Relaxed structures: GaAs/In0.375Al0.625As0.1875P0.8125 on GaAs(110)

Each layer is strained to the substrate's lattice, and an alloy is one quasirandom cell.

Bulk In0.375Al0.625As0.1875P0.8125, strained in its (110) plane (10 Al, 3 As, 6 In and 13 P atoms), relaxed in r2SCAN+rVV10:
32
Lattice="7.9917 0 0 0 11.302 0 0 0 7.9862" pbc="T T T"
As 2.011 4.446 0.979
Al 4.065 5.741 1.021
Al 7.907 5.709 0.989
P 5.879 9.754 0.987
In 7.963 11.206 1
Al 4.032 11.255 1.02
P 5.962 4.326 1.094
P 2.114 9.863 1.094
P 4.121 1.336 3
As 7.885 1.522 3
In 2.086 2.879 3.032
Al 5.916 2.909 2.999
P 4.003 7.07 3.003
As 7.986 7.129 3.003
Al 2.075 8.467 2.995
Al 5.919 8.468 3
P 5.963 4.33 4.898
P 2.114 9.862 4.896
P 2.014 4.447 5.009
Al 4.023 5.707 4.97
Al 7.952 5.675 5
P 5.876 9.754 5.002
In 7.956 11.196 4.989
Al 4.036 11.25 4.969
In 2.051 2.828 6.948
P 4.011 1.223 6.983
P 7.988 1.4 6.982
In 5.948 2.865 6.986
P 4.116 6.964 6.981
P 7.873 7.018 6.98
In 2.036 8.412 6.989
Al 5.954 8.425 6.981

A superlattice of the two layers (20 Al, 38 As, 32 Ga, 12 In and 26 P atoms), relaxed in r2SCAN:
128
Lattice="7.9917 0 0 0 11.302 0 0 0 31.9558" pbc="T T T"
Ga 4.014 0.005 0.945
As 5.998 9.861 0.944
Ga 7.973 0.015 1.03
Ga 4.012 5.714 1.005
Ga 7.974 5.722 0.969
As 2 4.34 1.084
As 5.991 4.301 1.075
As 1.995 9.938 1.057
As 4.001 1.442 2.954
As 7.987 1.447 3.012
Ga 1.998 2.864 3.024
Ga 5.993 2.86 3.036
As 3.998 7.121 3.006
As 7.99 7.114 2.991
Ga 1.997 8.522 3.037
Ga 5.995 8.526 2.997
Ga 0 0.043 5.011
Ga 3.996 0.044 4.98
As 2 4.271 5.019
As 5.991 4.276 5.026
Ga 0 5.687 4.992
Ga 3.995 5.689 4.998
As 1.997 9.934 5.029
As 5.994 9.935 4.999
As 3.996 1.447 6.998
As 7.99 1.457 7.002
Ga 2 2.863 7.013
Ga 5.991 2.866 7.023
As 3.996 7.102 7
As 7.991 7.101 6.998
Ga 1.999 8.514 7.021
Ga 5.992 8.516 7
Ga 3.997 0.036 9.007
Ga 7.99 0.034 8.985
As 2 4.284 8.998
As 5.991 4.278 9.022
Ga 3.997 5.696 9.004
Ga 7.99 5.692 9.006
As 1.997 9.925 9.021
As 5.994 9.923 9.007
As 3.994 1.447 11.014
As 0.001 1.452 10.967
Ga 1.998 2.865 10.983
Ga 5.993 2.861 11.019
As 0 7.102 11.012
As 3.995 7.111 11.001
Ga 1.996 8.52 11.028
Ga 5.995 8.518 11.016
Ga 3.996 0.04 13.026
Ga 7.989 0.048 12.957
As 2.003 4.28 12.969
As 5.988 4.279 13.019
Ga 3.996 5.69 12.988
Ga 7.991 5.698 13.019
As 1.994 9.926 13.04
As 5.996 9.934 13.019
As 7.983 1.502 14.904
Ga 2.02 2.858 14.951
Ga 5.97 2.892 15.039
As 4.011 7.081 14.993
As 7.978 7.107 15.032
Ga 2.02 8.501 15.045
Ga 5.974 8.518 15.022
As 4.003 1.415 15.062
As 2.01 4.348 16.87
P 5.966 4.259 16.996
Al 7.923 5.639 17.003
Al 4.052 5.68 17.002
P 2.117 9.814 17.015
P 5.882 9.784 17.025
In 7.984 11.197 16.95
Al 4.017 11.247 17.057
Al 5.915 2.878 18.945
Al 2.077 8.422 18.935
P 4.118 1.31 19.022
As 7.886 1.491 18.972
In 2.086 2.844 18.982
P 4.001 7.015 18.978
As 7.988 7.081 18.99
Al 5.918 8.421 18.982
P 2.114 9.818 20.841
P 5.965 4.294 20.851
Al 4.022 5.667 20.95
P 2.014 4.408 20.968
Al 7.955 5.636 20.982
P 5.876 9.706 20.982
Al 4.036 11.203 20.96
In 7.955 11.154 20.958
In 2.049 2.787 22.914
In 5.953 2.822 22.938
In 2.033 8.373 22.941
P 4.011 1.184 22.959
P 7.989 1.352 22.962
P 4.114 6.925 22.957
P 7.874 6.976 22.956
Al 5.955 8.382 22.958
As 2.011 4.397 24.941
Al 7.909 5.666 24.945
P 5.881 9.716 24.942
P 5.965 4.283 25.033
Al 4.064 5.695 24.979
P 2.115 9.823 25.031
Al 4.032 11.214 24.972
In 7.964 11.175 24.986
P 4.125 1.303 26.939
Al 5.916 2.877 26.943
As 7.987 7.088 26.95
Al 2.076 8.423 26.926
Al 5.918 8.422 26.944
As 7.882 1.481 27.007
In 2.086 2.837 27.005
P 4.002 7.022 26.961
P 5.966 4.297 28.836
P 2.115 9.831 28.809
Al 7.957 5.63 28.941
Al 4.021 5.672 28.942
P 5.874 9.711 28.936
Al 4.034 11.209 28.893
P 2.012 4.405 28.992
In 7.957 11.15 29.005
P 3.996 1.222 30.867
In 2.025 2.799 30.947
In 5.97 2.798 30.896
P 4.099 6.952 30.945
P 7.889 6.978 30.905
In 2.017 8.395 30.899
Al 5.973 8.382 30.907
P 0.001 1.313 31.048
